Relaxed structures: Pmmn CuTe(001) on P63mc GaN(10-10)

4 cells of CuTe(001) on 3 of GaN(10-10), with [100] along [1-210]; the film is strained by −0.4% and −2.4% in the plane and +1.4% along its normal. The learned potential PET-MAD placed the film on the substrate, for up to three pairs of terminations. DFT then relaxed up to 6 Å on each side of the interface, with the rest of the substrate held and the rest of the film rigid, and the same atoms of each slab alone.

The interface (16 Cu, 42 Ga, 42 N and 16 Te atoms), relaxed in r2SCAN+rVV10:
116
Lattice="3.1824 0 0 0 15.5482 0 0 0 44.8" pbc="T T F"
N 0.001 3.224 6.879
N 0.001 8.407 6.879
N 0.001 13.59 6.879
Ga 3.181 5.015 7.143
Ga 3.181 10.198 7.143
Ga 3.181 15.38 7.143
Ga 1.593 2.605 7.683
Ga 1.593 7.788 7.683
Ga 1.593 12.971 7.683
N 1.591 0.658 7.757
N 1.591 5.841 7.757
N 1.591 11.024 7.757
N 1.592 3.223 9.603
N 1.592 8.406 9.603
N 1.592 13.588 9.603
Ga 1.59 5.163 9.658
Ga 1.59 10.346 9.658
Ga 1.59 15.528 9.658
N 3.181 0.646 10.521
Ga 0.001 2.606 10.511
N 3.181 5.829 10.521
Ga 0.001 7.788 10.511
N 3.181 11.012 10.521
Ga 0.001 12.971 10.511
Ga 0 0 12.36
N 0 3.23 12.36
Ga 0 5.183 12.36
N 0 8.413 12.36
Ga 0 10.365 12.36
N 0 13.596 12.36
N 1.591 0.639 13.278
Ga 1.591 2.591 13.278
N 1.591 5.822 13.278
Ga 1.591 7.774 13.278
N 1.591 11.004 13.278
Ga 1.591 12.957 13.278
Ga 1.591 0 15.116
N 1.591 3.23 15.116
Ga 1.591 5.183 15.116
N 1.591 8.413 15.116
Ga 1.591 10.365 15.116
N 1.591 13.596 15.116
N 0 0.639 16.035
Ga 0 2.591 16.035
N 0 5.822 16.035
Ga 0 7.774 16.035
N 0 11.004 16.035
Ga 0 12.957 16.035
Ga 0 0 17.872
N 0 3.23 17.872
Ga 0 5.183 17.872
N 0 8.413 17.872
Ga 0 10.365 17.872
N 0 13.596 17.872
N 1.591 0.639 18.79
Ga 1.591 2.591 18.79
N 1.591 5.822 18.79
Ga 1.591 7.774 18.79
N 1.591 11.004 18.79
Ga 1.591 12.957 18.79
Ga 1.589 0.011 20.633
N 1.594 3.236 20.627
Ga 1.593 5.195 20.633
N 1.596 8.418 20.628
Ga 1.591 10.373 20.634
N 1.592 13.602 20.633
N 3.18 0.637 21.526
Ga 0.003 2.576 21.501
N 0.002 5.821 21.526
Ga 0.006 7.76 21.512
N 3.182 11.001 21.529
Ga 0.001 12.937 21.506
Ga 3.175 0.037 23.434
N 0.006 3.273 23.376
Ga 0.002 5.222 23.429
N 0.013 8.422 23.385
Ga 3.179 10.367 23.436
N 0.003 13.63 23.403
Ga 1.594 12.807 24.048
Ga 1.597 2.495 24.061
Ga 1.605 7.657 24.116
N 1.582 0.679 24.218
N 1.592 5.826 24.245
N 1.585 10.992 24.23
Te 1.969 4.17 26.89
Te 1.985 8.359 26.951
Te 2.089 0.381 27.238
Te 2.061 12.362 27.181
Cu 2.011 6.277 28.48
Cu 2.022 10.261 28.705
Cu 2.036 2.394 28.807
Cu 0.438 4.341 29.103
Cu 0.431 8.244 29.148
Cu 2.06 14.116 29.054
Cu 0.463 12.17 29.428
Cu 0.452 0.498 29.479
Te 0.394 6.267 30.766
Te 0.427 10.115 30.924
Te 0.461 2.544 31.009
Te 0.477 14.099 31.189
Te 2.043 0.499 34.34
Te 2.043 4.387 34.34
Te 2.043 8.274 34.34
Te 2.043 12.161 34.34
Cu 2.05 2.442 36.032
Cu 2.05 6.329 36.032
Cu 2.05 10.216 36.032
Cu 2.05 14.103 36.032
Cu 0.457 0.495 36.534
Cu 0.457 4.383 36.534
Cu 0.457 8.27 36.534
Cu 0.457 12.157 36.534
Te 0.452 2.44 38.234
Te 0.452 6.327 38.234
Te 0.452 10.214 38.234
Te 0.452 14.101 38.234

The strained slab of Pmmn CuTe(001) alone (16 Cu and 16 Te atoms), relaxed in r2SCAN+rVV10:
32
Lattice="3.1824 0 0 0 15.5482 0 0 0 24" pbc="T T F"
Te 2.029 0.481 6.467
Te 2.027 4.368 6.467
Te 2.029 8.254 6.467
Te 2.029 12.142 6.466
Cu 2.029 2.424 8.165
Cu 2.031 6.311 8.165
Cu 2.03 10.198 8.164
Cu 2.03 14.085 8.164
Cu 0.437 0.481 8.675
Cu 0.439 4.368 8.676
Cu 0.44 8.256 8.676
Cu 0.438 12.142 8.674
Te 0.438 2.424 10.366
Te 0.438 6.312 10.366
Te 0.439 10.199 10.365
Te 0.438 14.085 10.365
Te 2.031 0.49 13.58
Te 2.031 4.377 13.58
Te 2.031 8.264 13.58
Te 2.031 12.151 13.58
Cu 2.038 2.432 15.272
Cu 2.038 6.319 15.272
Cu 2.038 10.206 15.272
Cu 2.038 14.093 15.272
Cu 0.444 0.486 15.774
Cu 0.444 4.373 15.774
Cu 0.444 8.26 15.774
Cu 0.444 12.147 15.774
Te 0.44 2.43 17.474
Te 0.44 6.317 17.474
Te 0.44 10.204 17.474
Te 0.44 14.091 17.474
